Relaxed structures: RuAl(110) on HfN(110) (rock salt structure)

The metal film is strained to fit the substrate, and the learned potential PET-MAD placed it. DFT then relaxed the substrate's upper half and the film's two nearest planes, with the rest of the film rigid.

The substrate's slab alone (36 Hf and 36 N atoms), relaxed in r2SCAN+rVV10:
72
Lattice="0 9.0301 0 -9.5779 0 0 0 0 27.7096" pbc="T T F"
Hf -6.387 0.004 5.5
Hf -3.194 0.004 5.5
Hf -0.002 0.004 5.5
Hf -6.387 4.519 5.5
Hf -3.194 4.519 5.5
Hf -0.002 4.519 5.5
N -6.387 2.262 5.567
N -3.194 2.262 5.567
N -0.002 2.262 5.567
N -6.387 6.777 5.567
N -3.194 6.777 5.567
N -0.002 6.777 5.567
N -7.983 0.005 7.036
N -4.79 0.005 7.036
N -1.597 0.005 7.036
Hf -7.983 2.262 6.962
Hf -4.791 2.262 6.962
Hf -1.598 2.262 6.962
N -7.983 4.52 7.036
N -4.79 4.52 7.036
N -1.597 4.52 7.036
Hf -7.983 6.777 6.962
Hf -4.791 6.777 6.962
Hf -1.598 6.777 6.962
Hf -6.385 0 8.647
Hf -3.193 0 8.647
Hf 0 0 8.647
N -6.385 2.257 8.647
N -3.193 2.257 8.647
N 0 2.257 8.647
Hf -6.385 4.515 8.647
Hf -3.193 4.515 8.647
Hf 0 4.515 8.647
N -6.385 6.772 8.647
N -3.193 6.772 8.647
N 0 6.772 8.647
N -7.981 0 10.256
N -4.789 0 10.256
N -1.596 0 10.256
Hf -7.981 2.258 10.29
Hf -4.788 2.258 10.29
Hf -1.596 2.258 10.29
N -7.981 4.515 10.256
N -4.789 4.515 10.256
N -1.596 4.515 10.256
Hf -7.981 6.773 10.29
Hf -4.788 6.773 10.29
Hf -1.596 6.773 10.29
N -6.385 2.256 11.88
N -3.192 2.256 11.88
N 0 2.256 11.88
N -6.385 6.771 11.88
N -3.192 6.771 11.88
N 0 6.771 11.88
Hf -6.384 4.513 11.954
Hf -3.192 4.513 11.954
Hf 0.001 4.513 11.954
Hf -6.384 9.028 11.954
Hf -3.192 9.028 11.954
Hf 0.001 9.028 11.954
N -7.981 -0.001 13.354
N -4.788 -0.001 13.354
N -1.595 -0.001 13.354
Hf -7.981 2.255 13.408
Hf -4.788 2.255 13.408
Hf -1.596 2.255 13.408
N -7.981 4.514 13.354
N -4.788 4.514 13.354
N -1.595 4.514 13.354
Hf -7.981 6.77 13.408
Hf -4.788 6.77 13.408
Hf -1.596 6.77 13.408

The strained film alone (28 Al and 28 Ru atoms), relaxed in r2SCAN+rVV10:
56
Lattice="0 9.0301 0 -9.5779 0 0 0 0 27.7096" pbc="T T F"
Al -7.238 0.055 15.71
Ru -2.449 0.055 15.686
Ru -9.291 1.345 15.686
Al -4.502 1.345 15.71
Ru -6.554 2.635 15.686
Al -1.765 2.635 15.71
Al -8.607 3.925 15.71
Ru -3.818 3.925 15.686
Al -5.87 5.215 15.71
Ru -1.081 5.215 15.686
Ru -7.923 6.505 15.686
Al -3.134 6.505 15.71
Ru -5.186 7.795 15.686
Al -0.397 7.795 15.71
Ru -5.87 0.699 17.799
Al -1.081 0.699 17.787
Al -7.923 1.989 17.787
Ru -3.134 1.989 17.799
Al -5.186 3.279 17.787
Ru -0.397 3.279 17.799
Ru -7.238 4.569 17.799
Al -2.45 4.569 17.787
Al -9.291 5.859 17.787
Ru -4.502 5.859 17.799
Al -6.554 7.149 17.787
Ru -1.765 7.149 17.799
Ru -8.607 8.439 17.799
Al -3.818 8.439 17.787
Al -7.239 0.055 19.88
Ru -2.45 0.055 19.881
Ru -9.291 1.345 19.881
Al -4.502 1.345 19.88
Ru -6.554 2.635 19.881
Al -1.765 2.635 19.88
Al -8.607 3.925 19.88
Ru -3.818 3.925 19.881
Al -5.87 5.215 19.88
Ru -1.081 5.215 19.881
Ru -7.923 6.505 19.881
Al -3.134 6.505 19.88
Ru -5.186 7.795 19.881
Al -0.397 7.795 19.88
Ru -5.87 0.7 21.986
Al -1.081 0.7 21.985
Al -7.923 1.99 21.985
Ru -3.134 1.99 21.986
Al -5.186 3.28 21.985
Ru -0.397 3.28 21.986
Ru -7.238 4.57 21.986
Al -2.45 4.57 21.985
Al -9.291 5.86 21.985
Ru -4.502 5.86 21.986
Al -6.554 7.15 21.985
Ru -1.765 7.15 21.986
Ru -8.607 8.44 21.986
Al -3.818 8.44 21.985
